Relaxed structures from a DFT study of the aqueous cleavage of the Si-O bond of Si(OH)F2-OSiH3 (a cluster model of SiO2) by HF with acetic acid; 3 further explicit waters, its parts already together

They can include metastable forms and fragments. Learned potentials proposed many of the starting structures.

The reactants' complex (2 C, 3 F, 15 H, 7 O and 2 Si atoms, singlet), relaxed in B3LYP-D4 in a continuum of water:
29
pbc="F F F"
O -0.928 0.757 -1.735
Si 0.647 0.48 -1.821
F 1.201 0.862 -3.277
F 0.971 -1.078 -1.688
O 1.472 1.29 -0.729
Si 2.244 2.579 -0.037
F -1.65 -3.435 -1.493
C 1.34 -0.615 2.668
C 0.174 -0.029 1.934
O 0 1.263 2.119
O -0.558 -0.679 1.184
O -1.812 2.187 0.483
O -0.235 -3.2 0.433
O -2.646 -1.057 -2.358
H -1.608 0.047 -2.005
H 2.982 2.086 1.143
H 1.243 3.595 0.353
H 3.184 3.15 -1.029
H -1.051 -3.342 -0.656
H 1.456 -0.148 3.656
H 2.249 -0.396 2.083
H 1.231 -1.703 2.759
H -0.737 1.623 1.516
H -1.571 1.739 -0.36
H -1.686 3.134 0.313
H -0.315 -2.267 0.782
H -0.524 -3.782 1.154
H -2.771 -1.127 -3.318
H -2.301 -1.934 -2.076

The products' complex (2 C, 3 F, 15 H, 7 O and 2 Si atoms, singlet), relaxed in B3LYP-D4 in a continuum of water:
29
pbc="F F F"
O -1.489 1.793 2.126
Si -0.338 0.931 2.992
F 0.824 1.758 3.802
F -1.315 0.961 4.393
O 0.477 -2.038 0.874
Si 2.051 -1.701 0.427
F 0.638 0.902 1.615
C 1.522 0.757 -3.754
C 0.397 0.386 -2.839
O -0.001 1.365 -2.056
O -0.096 -0.747 -2.814
O -1.439 -1.527 -0.77
O -2.023 0.937 -0.346
O -0.297 -0.746 3.015
H -1.85 1.304 0.566
H 2.111 -0.558 -0.513
H 2.859 -1.415 1.634
H 2.564 -2.911 -0.258
H -0.703 -1.782 -0.102
H 2.435 0.866 -3.145
H 1.679 -0.023 -4.507
H 1.323 1.728 -4.23
H 0.163 -1.583 1.713
H -2.288 2.011 2.629
H -0.946 -1.28 -1.633
H -1.798 -0.621 -0.472
H -2.89 1.273 -0.625
H -0.807 -1.174 3.719
H -0.762 1.132 -1.444

An intermediate (2 C, 3 F, 15 H, 7 O and 2 Si atoms, singlet), relaxed in B3LYP-D4 in a continuum of water:
29
pbc="F F F"
O -1.502 1.384 0.176
Si -1.785 0.1 -0.862
F -1.517 0.268 -2.466
F -3.4 0.586 -1.083
O -2.24 -1.395 -0.296
Si -3.714 -2.154 -0.188
F -0.135 -0.329 -0.664
C 4.057 1.875 -1.912
C 2.852 1.482 -1.115
O 2.639 1.886 0.029
O 2.04 0.66 -1.751
O 0.618 1.545 1.618
O 0.867 -0.67 2.811
O -0.409 -2.616 1.455
H -0.97 -2.195 0.767
H -4.362 -2.232 -1.517
H -3.434 -3.52 0.309
H -4.602 -1.454 0.769
H 1.247 0.39 -1.217
H 4.636 0.971 -2.16
H 3.733 2.327 -2.862
H 4.679 2.579 -1.348
H -2.26 1.955 0.372
H 1.392 1.634 0.969
H 0.713 0.634 2.114
H 0.392 -1.398 2.322
H 0.479 -0.651 3.7
H 0.218 -3.17 0.966
H -0.236 1.508 1.063

An intermediate (2 C, 3 F, 15 H, 7 O and 2 Si atoms, singlet), relaxed in B3LYP-D4 in a continuum of water:
29
pbc="F F F"
O -1.871 0.757 -0.842
Si -2.095 -0.829 -1.156
F -3.746 -0.702 -1.255
F -1.986 -1.399 -2.678
O -0.224 -1.159 -1.085
Si 0.871 -1.295 -2.372
F -2.201 -1.901 0.065
C 2.891 2.024 -0.352
C 1.43 1.855 -0.064
O 1.154 1.658 1.211
O 0.564 1.872 -0.94
O -1.421 -1.225 2.778
O 0.789 -1.365 1.194
O -1.349 1.416 1.878
H -0.952 1.131 -0.857
H 0.738 -2.629 -2.992
H 2.206 -1.131 -1.761
H 0.588 -0.226 -3.348
H 0.193 -1.23 -0.111
H 3.398 1.066 -0.151
H 3.047 2.308 -1.399
H 3.327 2.775 0.323
H 0.047 -1.371 1.849
H -2.093 -1.69 2.252
H -1.813 1.288 1.027
H -1.514 -1.556 3.685
H 1.276 -0.544 1.38
H 0.154 1.568 1.407
H -1.409 0.535 2.313
